Relaxed structures from a DFT study of SiMe2(OMe)2 adsorbed on hydroxylated α-Al2O3(0001), with 15.3 bridging OH per nm²

They can include metastable forms and reference structures, such as a clean host or a free molecule. Learned potentials proposed many of the starting structures, and made any amorphous part.

The free adsorbate (C4H12O2Si), relaxed in r2SCAN+rVV10:
19
C4H12O2Si
Si 0.038 0.126 -0.462
C 1.193 -0.71 -1.646
H 0.643 -1.153 -2.478
H 1.917 -0.004 -2.056
H 1.744 -1.514 -1.154
C -0.963 1.489 -1.219
H -0.315 2.27 -1.622
H -1.614 1.955 -0.477
H -1.589 1.116 -2.033
C -1.936 -0.844 1.071
O -0.915 -1.085 0.118
H -2.269 -1.804 1.466
H -2.793 -0.34 0.613
H -1.575 -0.229 1.903
C 1.72 0.111 1.624
O 0.846 0.841 0.781
H 1.96 0.731 2.488
H 2.652 -0.138 1.106
H 1.259 -0.818 1.977

A slab (Al49C4H33O86Si), relaxed in r2SCAN+rVV10 with the first 35 atoms held:
173
Lattice="12.5758 0 0 -6.2879 10.891 0 0 0 28" pbc="T T F"
Al 0.001 0 5
Al 8.085 1.556 5
Al 3.594 3.112 5
Al -0.897 4.668 5
Al 7.187 6.224 5
Al 2.696 7.78 5
Al -1.796 9.335 5
O 11.002 0.59 5.137
O 1.299 1.069 5.137
O 3.871 1.453 5.137
O 6.511 2.146 5.137
O 9.383 2.625 5.137
O -0.621 3.009 5.137
O 2.019 3.702 5.137
O 4.892 4.181 5.137
O 7.464 4.565 5.137
O -2.472 5.258 5.137
O 0.401 5.737 5.137
O 2.972 6.121 5.137
O 5.612 6.814 5.137
O -4.091 7.293 5.137
O -1.519 7.677 5.137
O 1.121 8.369 5.137
O 3.994 8.848 5.137
O 6.565 9.233 5.137
O -3.37 9.925 5.137
O -0.498 10.404 5.137
O 2.074 10.789 5.137
Al 5.391 1.038 6.002
Al 0.899 2.594 6.002
Al 8.984 4.149 6.002
Al 4.492 5.705 6.002
Al 0.001 7.261 6.002
Al -4.49 8.817 6.002
Al 3.594 10.373 6.002
Al 2.695 0.519 6.281
Al 10.78 2.074 6.281
Al 6.289 3.631 6.28
Al 1.797 5.187 6.281
Al -2.694 6.743 6.281
Al 5.39 8.299 6.282
Al 0.899 9.854 6.28
O 4.275 0.066 7.281
O 6.789 0.559 7.278
O 9.599 0.933 7.279
O -0.216 1.621 7.282
O 2.297 2.115 7.279
O 5.106 2.489 7.279
O 7.869 3.177 7.28
O 10.383 3.671 7.279
O 0.615 4.044 7.279
O 3.376 4.732 7.28
O 5.891 5.227 7.278
O 8.7 5.601 7.278
O -1.115 6.289 7.28
O 1.398 6.783 7.276
O 4.208 7.155 7.278
O 6.969 7.845 7.282
O -3.093 8.338 7.279
O -0.285 8.713 7.277
O 2.478 9.401 7.278
O 4.993 9.894 7.279
O -4.776 10.268 7.281
Al 8.088 1.553 8.149
Al 3.594 3.111 8.15
Al -1.796 9.333 8.149
Al -0.895 4.667 8.15
Al 7.187 6.222 8.15
Al 2.695 7.778 8.15
Al -6.288 10.889 8.155
Al 5.387 1.038 8.61
Al 0.896 2.593 8.613
Al 8.982 4.149 8.61
Al 4.487 5.708 8.612
Al -0.001 7.26 8.611
Al -4.498 8.818 8.614
Al 3.592 10.37 8.612
O 8.36 0.122 9.461
O 11.186 0.477 9.47
O 1.112 0.964 9.47
O 3.87 1.677 9.464
O 6.695 2.034 9.467
O 9.197 2.52 9.466
O -0.621 3.231 9.467
O 2.2 3.588 9.474
O 4.708 4.075 9.462
O 7.465 4.788 9.461
O -2.289 5.145 9.467
O 0.211 5.629 9.463
O 2.964 6.34 9.457
O 5.796 6.699 9.473
O 8.3 7.188 9.466
O -1.52 7.901 9.463
O 1.302 8.259 9.462
O 3.806 8.74 9.461
O 6.56 9.454 9.47
O -3.188 9.813 9.47
O -0.685 10.301 9.466
Al 2.695 0.519 10.386
Al 10.782 2.071 10.387
Al 6.292 3.631 10.377
Al 1.794 5.188 10.397
Al -2.691 6.742 10.384
Al 5.381 8.292 10.403
Al 0.9 9.851 10.381
Al 12.553 0.014 10.73
Al 8.063 1.575 10.72
Al 3.575 3.135 10.718
Al -0.921 4.686 10.719
Al 7.167 6.246 10.719
Al 2.672 7.786 10.718
Al -1.819 9.356 10.72
O 6.94 0.443 11.611
H 4.827 0.6 11.644
O 9.603 1.099 11.569
O -0.423 1.539 11.634
O 2.457 2.002 11.621
O 5.118 2.655 11.566
O 7.666 3.097 11.629
O -2.045 3.553 11.612
H 8.425 3.706 11.644
O 0.614 4.22 11.589
O 3.179 4.656 11.617
O 6.055 5.105 11.617
H 3.909 5.299 11.645
O 8.709 5.766 11.568
O -1.318 6.21 11.627
O 1.536 6.669 11.594
H -0.558 6.817 11.644
O 4.209 7.326 11.566
O 6.769 7.764 11.632
O -2.938 8.221 11.614
H 7.515 8.387 11.65
O -0.279 8.887 11.575
O 2.278 9.324 11.61
O 5.128 9.781 11.605
H 3.04 9.929 11.626
O -4.766 10.435 11.57
O -2.217 10.879 11.629
H 0.33 2.154 11.662
H 7.342 0.16 12.436
H 2.88 1.686 12.423
H -1.635 3.265 12.431
H 6.498 4.785 12.407
H -2.52 7.927 12.428
H 9.77 1.363 12.473
H 5.292 2.926 12.466
H 0.74 4.569 12.473
H 8.885 6.036 12.469
H 1.821 6.429 12.485
H 4.305 7.555 12.498
H -0.139 9.178 12.475
H 5.436 9.496 12.469
H -4.605 10.691 12.477
H 1.877 8.948 13.741
H 2.669 4.115 13.811
H 6.201 6.881 13.829
H 5.1 5.588 14.333
O 2.131 6.003 14.406
O 4.369 7.542 14.443
C 5.441 6.604 14.561
C 2.274 4.616 14.697
C 1.883 8.759 14.821
H 1.292 4.202 14.944
Si 2.899 7.259 15.149
H 0.857 8.618 15.168
H 2.301 9.637 15.318
H 2.939 4.444 15.548
H 5.863 6.63 15.57
C 3.151 6.859 16.95
H 3.82 6.011 17.109
H 2.201 6.626 17.435
H 3.587 7.718 17.465

A slab (Al49C4H33O86Si), relaxed in r2SCAN+rVV10 with the first 35 atoms held:
173
Lattice="12.5758 0 0 -6.2879 10.891 0 0 0 28" pbc="T T F"
Al 0.001 0 5
Al 8.085 1.556 5
Al 3.594 3.112 5
Al -0.897 4.668 5
Al 7.187 6.224 5
Al 2.696 7.78 5
Al -1.796 9.335 5
O 11.002 0.59 5.137
O 1.299 1.069 5.137
O 3.871 1.453 5.137
O 6.511 2.146 5.137
O 9.383 2.625 5.137
O -0.621 3.009 5.137
O 2.019 3.702 5.137
O 4.892 4.181 5.137
O 7.464 4.565 5.137
O -2.472 5.258 5.137
O 0.401 5.737 5.137
O 2.972 6.121 5.137
O 5.612 6.814 5.137
O -4.091 7.293 5.137
O -1.519 7.677 5.137
O 1.121 8.369 5.137
O 3.994 8.848 5.137
O 6.565 9.233 5.137
O -3.37 9.925 5.137
O -0.498 10.404 5.137
O 2.074 10.789 5.137
Al 5.391 1.038 6.002
Al 0.899 2.594 6.002
Al 8.984 4.149 6.002
Al 4.492 5.705 6.002
Al 0.001 7.261 6.002
Al -4.49 8.817 6.002
Al 3.594 10.373 6.002
Al 2.696 0.52 6.281
Al 10.781 2.074 6.28
Al 6.287 3.632 6.282
Al 1.798 5.186 6.281
Al -2.695 6.742 6.28
Al 5.391 8.299 6.282
Al 0.897 9.855 6.28
O 4.276 0.066 7.277
O 6.788 0.561 7.279
O 9.597 0.933 7.281
O -0.215 1.619 7.281
O 2.299 2.116 7.278
O 5.106 2.491 7.279
O 7.869 3.178 7.28
O 10.383 3.669 7.276
O 0.616 4.044 7.279
O 3.375 4.737 7.283
O 5.889 5.229 7.278
O 8.701 5.6 7.279
O -1.112 6.286 7.28
O 1.399 6.784 7.282
O 4.205 7.158 7.28
O 6.972 7.843 7.281
O -3.089 8.335 7.276
O -0.284 8.711 7.28
O 2.476 9.404 7.282
O 4.992 9.894 7.278
O -4.773 10.265 7.278
Al -0.896 4.662 8.144
Al 2.695 7.783 8.148
Al -1.797 9.338 8.148
Al 8.082 1.558 8.152
Al 3.596 3.114 8.161
Al 7.187 6.221 8.154
Al -6.283 10.886 8.153
Al 5.388 1.045 8.612
Al 0.905 2.585 8.611
Al 8.977 4.149 8.608
Al 4.487 5.711 8.615
Al 0 7.26 8.607
Al -4.49 8.812 8.612
Al 3.59 10.38 8.611
O 8.356 0.135 9.467
O 11.191 0.47 9.471
O 1.119 0.955 9.463
O 3.873 1.67 9.461
O 6.694 2.048 9.468
O 9.205 2.52 9.462
O -0.619 3.22 9.461
O 2.205 3.586 9.466
O 4.695 4.085 9.467
O 7.463 4.796 9.459
O -2.285 5.132 9.466
O 0.212 5.628 9.471
O 2.962 6.357 9.473
O 5.795 6.711 9.467
O 8.304 7.184 9.469
O -1.516 7.876 9.468
O 1.296 8.268 9.475
O 3.809 8.75 9.461
O 6.569 9.452 9.464
O -3.179 9.795 9.462
O -0.689 10.298 9.46
Al 2.713 0.506 10.389
Al 10.784 2.052 10.384
Al 6.284 3.66 10.395
Al 1.801 5.18 10.37
Al -2.691 6.718 10.388
Al 5.394 8.3 10.389
Al 0.89 9.89 10.387
Al 0.004 0.011 10.729
Al 8.073 1.605 10.722
Al 3.585 3.122 10.746
Al -0.926 4.644 10.71
Al 7.172 6.255 10.731
Al 2.679 7.832 10.71
Al -1.805 9.302 10.716
O 6.87 0.527 11.591
O 9.599 1.087 11.567
O -0.407 1.538 11.627
O 2.466 1.984 11.595
H 0.353 2.147 11.614
O 5.13 2.801 11.618
O 7.677 3.124 11.618
O 10.532 3.523 11.608
H 8.417 3.752 11.644
O 0.629 4.217 11.559
O 3.147 4.677 11.618
O 6.02 5.154 11.579
H 3.918 5.269 11.649
O 8.711 5.751 11.566
O -1.328 6.146 11.649
O 1.494 6.732 11.624
O 4.196 7.342 11.578
O 6.77 7.777 11.63
O -2.922 8.181 11.609
O -0.257 9.01 11.631
O 2.269 9.359 11.604
O 5.153 9.783 11.614
H 3.014 9.982 11.643
O -4.749 10.433 11.58
O -2.219 10.821 11.615
H 4.906 0.409 11.662
H -0.494 6.63 11.66
H 7.509 8.408 11.651
H 0.184 8.196 11.89
H 5.504 1.99 11.969
H -1.649 3.242 12.436
H 6.263 4.791 12.433
H 1.894 6.434 12.446
H 5.559 9.495 12.436
H 7.1 0.174 12.455
H 9.751 1.343 12.476
H 2.764 1.672 12.458
H 0.817 4.421 12.473
H 8.873 6.007 12.473
H 4.36 7.624 12.477
H -2.543 7.936 12.456
H -4.54 10.698 12.483
H -1.452 9.479 13.72
H 0.677 1.752 13.939
O 2.472 0.815 14.188
H 6.345 2.985 14.168
H 4.619 3.356 14.214
O 5.149 1.344 14.342
C 1.522 1.783 14.628
C 5.398 2.714 14.636
H 1.95 2.791 14.613
H -2.888 8.978 14.642
C -1.979 9.584 14.67
Si 3.905 0.469 14.962
H -1.336 9.2 15.465
H 1.174 1.558 15.64
H 5.47 2.877 15.717
C 3.684 0.886 16.766
H 3.415 1.931 16.932
H 2.9 0.27 17.215
H 4.609 0.692 17.314

A slab (Al49C4H33O86Si), relaxed in r2SCAN+rVV10 with the first 35 atoms held:
173
Lattice="12.5758 0 0 -6.2879 10.891 0 0 0 28" pbc="T T F"
Al 0.001 0 5
Al 8.085 1.556 5
Al 3.594 3.112 5
Al -0.897 4.668 5
Al 7.187 6.224 5
Al 2.696 7.78 5
Al -1.796 9.335 5
O 11.002 0.59 5.137
O 1.299 1.069 5.137
O 3.871 1.453 5.137
O 6.511 2.146 5.137
O 9.383 2.625 5.137
O -0.621 3.009 5.137
O 2.019 3.702 5.137
O 4.892 4.181 5.137
O 7.464 4.565 5.137
O -2.472 5.258 5.137
O 0.401 5.737 5.137
O 2.972 6.121 5.137
O 5.612 6.814 5.137
O -4.091 7.293 5.137
O -1.519 7.677 5.137
O 1.121 8.369 5.137
O 3.994 8.848 5.137
O 6.565 9.233 5.137
O -3.37 9.925 5.137
O -0.498 10.404 5.137
O 2.074 10.789 5.137
Al 5.391 1.038 6.002
Al 0.899 2.594 6.002
Al 8.984 4.149 6.002
Al 4.492 5.705 6.002
Al 0.001 7.261 6.002
Al -4.49 8.817 6.002
Al 3.594 10.373 6.002
Al 2.695 0.519 6.28
Al 10.78 2.075 6.281
Al 6.289 3.631 6.281
Al 1.797 5.187 6.281
Al -2.694 6.742 6.281
Al 5.39 8.298 6.281
Al 0.899 9.854 6.28
O 4.275 0.066 7.281
O 6.79 0.559 7.278
O 9.598 0.933 7.28
O -0.216 1.62 7.281
O 2.297 2.114 7.277
O 5.107 2.489 7.279
O 7.868 3.177 7.281
O 10.381 3.671 7.278
O 0.614 4.044 7.278
O 3.378 4.732 7.278
O 5.891 5.227 7.278
O 8.699 5.601 7.279
O -1.116 6.289 7.28
O 1.398 6.783 7.277
O 4.209 7.157 7.278
O 6.97 7.845 7.282
O -3.092 8.339 7.279
O -0.284 8.713 7.278
O 2.479 9.4 7.281
O 4.992 9.894 7.28
O -4.775 10.268 7.28
Al 8.087 1.555 8.149
Al 3.593 3.111 8.149
Al -1.795 9.334 8.149
Al -0.897 4.667 8.154
Al 7.187 6.222 8.152
Al 2.696 7.776 8.151
Al -6.287 10.89 8.152
Al 5.388 1.039 8.61
Al 0.896 2.596 8.611
Al 8.982 4.152 8.611
Al 4.488 5.707 8.611
Al -0.002 7.26 8.611
Al -4.495 8.818 8.612
Al 3.591 10.37 8.613
O 8.362 0.12 9.466
O 11.185 0.477 9.471
O 1.112 0.966 9.468
O 3.87 1.676 9.463
O 6.696 2.033 9.468
O 9.197 2.521 9.466
O -0.626 3.229 9.46
O 2.206 3.587 9.463
O 4.71 4.076 9.463
O 7.464 4.789 9.464
O -2.288 5.145 9.471
O 0.21 5.63 9.461
O 2.966 6.343 9.454
O 5.796 6.701 9.471
O 8.3 7.189 9.468
O -1.52 7.902 9.465
O 1.301 8.261 9.466
O 3.805 8.742 9.47
O 6.563 9.456 9.468
O -3.188 9.814 9.469
O -0.684 10.303 9.467
Al 2.696 0.521 10.383
Al 10.78 2.075 10.384
Al 6.292 3.63 10.383
Al 1.79 5.183 10.394
Al -2.69 6.739 10.386
Al 5.387 8.296 10.396
Al 0.899 9.852 10.385
Al 12.554 0.019 10.724
Al 8.064 1.576 10.719
Al 3.575 3.136 10.717
Al -0.912 4.687 10.73
Al 7.166 6.245 10.723
Al 2.667 7.79 10.721
Al -1.821 9.355 10.718
O 6.945 0.443 11.618
H 4.824 0.603 11.641
O 9.605 1.102 11.572
O -0.415 1.548 11.627
O 2.457 2.003 11.619
H 0.331 2.174 11.609
O 5.117 2.652 11.563
O 7.665 3.097 11.629
O -2.045 3.556 11.611
H 8.419 3.711 11.648
O 0.625 4.208 11.559
O 3.179 4.661 11.61
O 6.048 5.108 11.617
H 3.913 5.299 11.607
O 8.707 5.768 11.57
O -1.319 6.212 11.63
O 1.541 6.663 11.591
O 4.212 7.318 11.56
O 6.765 7.766 11.633
O -2.941 8.223 11.614
O -0.283 8.89 11.58
O 2.273 9.318 11.632
O 5.14 9.781 11.614
H 3.035 9.923 11.648
O -4.766 10.438 11.57
O -2.217 10.879 11.63
H -0.552 6.811 11.653
H 7.518 8.38 11.652
H 7.374 0.151 12.427
H 2.885 1.7 12.423
H -1.645 3.283 12.44
H 6.465 4.812 12.43
H 1.908 6.407 12.446
H -2.524 7.926 12.426
H 5.525 9.476 12.439
H 9.762 1.389 12.471
H 5.303 2.892 12.47
H 0.833 4.39 12.484
H 8.873 6.038 12.473
H 4.338 7.493 12.492
H -0.158 9.223 12.468
H -4.598 10.704 12.473
H 4.377 4.532 13.697
H 0.425 2.441 13.862
H 1.602 8.393 13.894
O 1.276 4.245 14.328
O 2.441 6.594 14.345
H 0.428 7.143 14.357
C 1.415 7.562 14.575
C 0.969 2.904 14.686
C 4.148 4.404 14.756
H 1.878 2.317 14.865
H 4.189 3.338 14.997
Si 2.47 5.118 15.066
H 4.91 4.91 15.351
H 0.352 2.878 15.59
H 1.444 7.914 15.61
C 2.072 5.251 16.879
H 1.064 5.639 17.042
H 2.128 4.272 17.363
H 2.777 5.909 17.392

A slab (Al49C4H33O86Si), relaxed in r2SCAN+rVV10 with the first 35 atoms held:
173
Lattice="12.5758 0 0 -6.2879 10.891 0 0 0 28" pbc="T T F"
Al 0.001 0 5
Al 8.085 1.556 5
Al 3.594 3.112 5
Al -0.897 4.668 5
Al 7.187 6.224 5
Al 2.696 7.78 5
Al -1.796 9.335 5
O 11.002 0.59 5.137
O 1.299 1.069 5.137
O 3.871 1.453 5.137
O 6.511 2.146 5.137
O 9.383 2.625 5.137
O -0.621 3.009 5.137
O 2.019 3.702 5.137
O 4.892 4.181 5.137
O 7.464 4.565 5.137
O -2.472 5.258 5.137
O 0.401 5.737 5.137
O 2.972 6.121 5.137
O 5.612 6.814 5.137
O -4.091 7.293 5.137
O -1.519 7.677 5.137
O 1.121 8.369 5.137
O 3.994 8.848 5.137
O 6.565 9.233 5.137
O -3.37 9.925 5.137
O -0.498 10.404 5.137
O 2.074 10.789 5.137
Al 5.391 1.038 6.002
Al 0.899 2.594 6.002
Al 8.984 4.149 6.002
Al 4.492 5.705 6.002
Al 0.001 7.261 6.002
Al -4.49 8.817 6.002
Al 3.594 10.373 6.002
Al 2.695 0.519 6.281
Al 10.78 2.075 6.281
Al 6.289 3.631 6.281
Al 1.797 5.187 6.281
Al -2.694 6.743 6.281
Al 5.39 8.299 6.282
Al 0.899 9.854 6.28
O 4.275 0.066 7.281
O 6.789 0.559 7.278
O 9.598 0.933 7.279
O -0.216 1.621 7.282
O 2.297 2.114 7.279
O 5.106 2.488 7.279
O 7.869 3.177 7.281
O 10.383 3.671 7.279
O 0.615 4.044 7.279
O 3.377 4.731 7.279
O 5.891 5.227 7.277
O 8.7 5.6 7.279
O -1.115 6.289 7.28
O 1.398 6.783 7.276
O 4.209 7.155 7.278
O 6.97 7.845 7.282
O -3.093 8.339 7.278
O -0.284 8.713 7.278
O 2.478 9.401 7.279
O 4.993 9.895 7.278
O -4.775 10.268 7.281
Al 3.594 3.111 8.149
Al -1.795 9.334 8.15
Al 8.088 1.554 8.15
Al -0.895 4.667 8.151
Al 7.187 6.222 8.15
Al 2.696 7.778 8.151
Al -6.288 10.889 8.155
Al 5.388 1.039 8.61
Al 0.896 2.593 8.613
Al 8.982 4.15 8.61
Al 4.488 5.708 8.611
Al -0.001 7.261 8.611
Al -4.497 8.819 8.613
Al 3.592 10.371 8.612
O 8.36 0.122 9.462
O 11.186 0.478 9.469
O 1.112 0.964 9.47
O 3.87 1.677 9.464
O 6.695 2.034 9.468
O 9.197 2.521 9.467
O -0.62 3.232 9.469
O 2.198 3.587 9.472
O 4.709 4.076 9.461
O 7.464 4.789 9.464
O -2.288 5.145 9.468
O 0.212 5.63 9.463
O 2.964 6.342 9.454
O 5.798 6.699 9.471
O 8.3 7.188 9.466
O -1.52 7.901 9.463
O 1.302 8.257 9.466
O 3.805 8.74 9.46
O 6.561 9.454 9.47
O -3.187 9.813 9.47
O -0.684 10.301 9.466
Al 2.695 0.519 10.386
Al 10.782 2.072 10.388
Al 6.291 3.631 10.379
Al 1.795 5.188 10.393
Al -2.691 6.742 10.383
Al 5.382 8.293 10.401
Al 0.901 9.851 10.382
Al 12.553 0.015 10.729
Al 8.063 1.575 10.721
Al 3.574 3.135 10.718
Al -0.92 4.687 10.72
Al 7.167 6.246 10.72
Al 2.675 7.786 10.721
Al -1.818 9.356 10.72
O 6.94 0.443 11.613
H 4.828 0.599 11.644
O 9.603 1.101 11.57
O -0.423 1.54 11.634
O 2.457 2.001 11.621
O 5.117 2.656 11.565
O 7.665 3.098 11.63
O -2.045 3.554 11.612
H 8.424 3.706 11.645
O 0.614 4.226 11.596
O 3.179 4.66 11.602
O 6.054 5.109 11.625
H 3.911 5.299 11.629
O 8.71 5.767 11.568
O -1.319 6.211 11.627
O 1.547 6.666 11.608
H -0.56 6.82 11.648
O 4.215 7.323 11.557
O 6.772 7.768 11.629
O -2.938 8.222 11.614
H 7.517 8.393 11.643
O -0.278 8.885 11.575
O 2.279 9.324 11.611
O 5.125 9.782 11.601
H 3.042 9.928 11.628
O -4.766 10.435 11.57
O -2.216 10.879 11.63
H 0.329 2.155 11.665
H 7.346 0.155 12.434
H 2.885 1.687 12.422
H -1.635 3.268 12.432
H 6.5 4.79 12.414
H -2.522 7.928 12.428
H 9.77 1.366 12.473
H 5.295 2.922 12.466
H 0.732 4.604 12.469
H 8.89 6.032 12.469
H 1.883 6.386 12.469
H 4.332 7.518 12.495
H -0.138 9.172 12.477
H 5.418 9.499 12.469
H -4.606 10.695 12.477
H 1.83 8.769 13.703
H 6.329 7.129 13.845
H 2.211 3.813 14.035
H 3.854 4.418 14.164
O 2.336 5.827 14.39
O 4.416 7.582 14.395
C 2.847 4.511 14.579
C 5.676 6.984 14.707
C 1.804 8.535 14.773
H 5.578 5.912 14.903
Si 2.985 7.164 15.114
H 0.788 8.25 15.054
H 2.079 9.437 15.325
H 2.853 4.248 15.642
H 6.111 7.464 15.589
C 3.296 6.814 16.916
H 4.026 6.016 17.068
H 2.372 6.517 17.418
H 3.677 7.706 17.417

The free adsorbate (C4H12O2Si), relaxed in r2SCAN+rVV10:
19
C4H12O2Si
Si -0.274 0.575 -0.044
C -1.302 2.072 -0.374
H -2.274 2.001 0.115
H -0.804 2.975 -0.017
H -1.47 2.183 -1.446
C -0.055 0.2 1.768
H 0.382 1.058 2.283
H 0.604 -0.654 1.938
H -1.011 -0.025 2.246
C -0.897 -2.054 -0.374
O -1.006 -0.703 -0.777
H -1.498 -2.661 -1.052
H -1.268 -2.2 0.645
H 0.138 -2.411 -0.42
C 2.179 -0.114 -0.902
O 1.189 0.88 -0.73
H 3.088 0.365 -1.266
H 1.863 -0.863 -1.635
H 2.415 -0.623 0.041
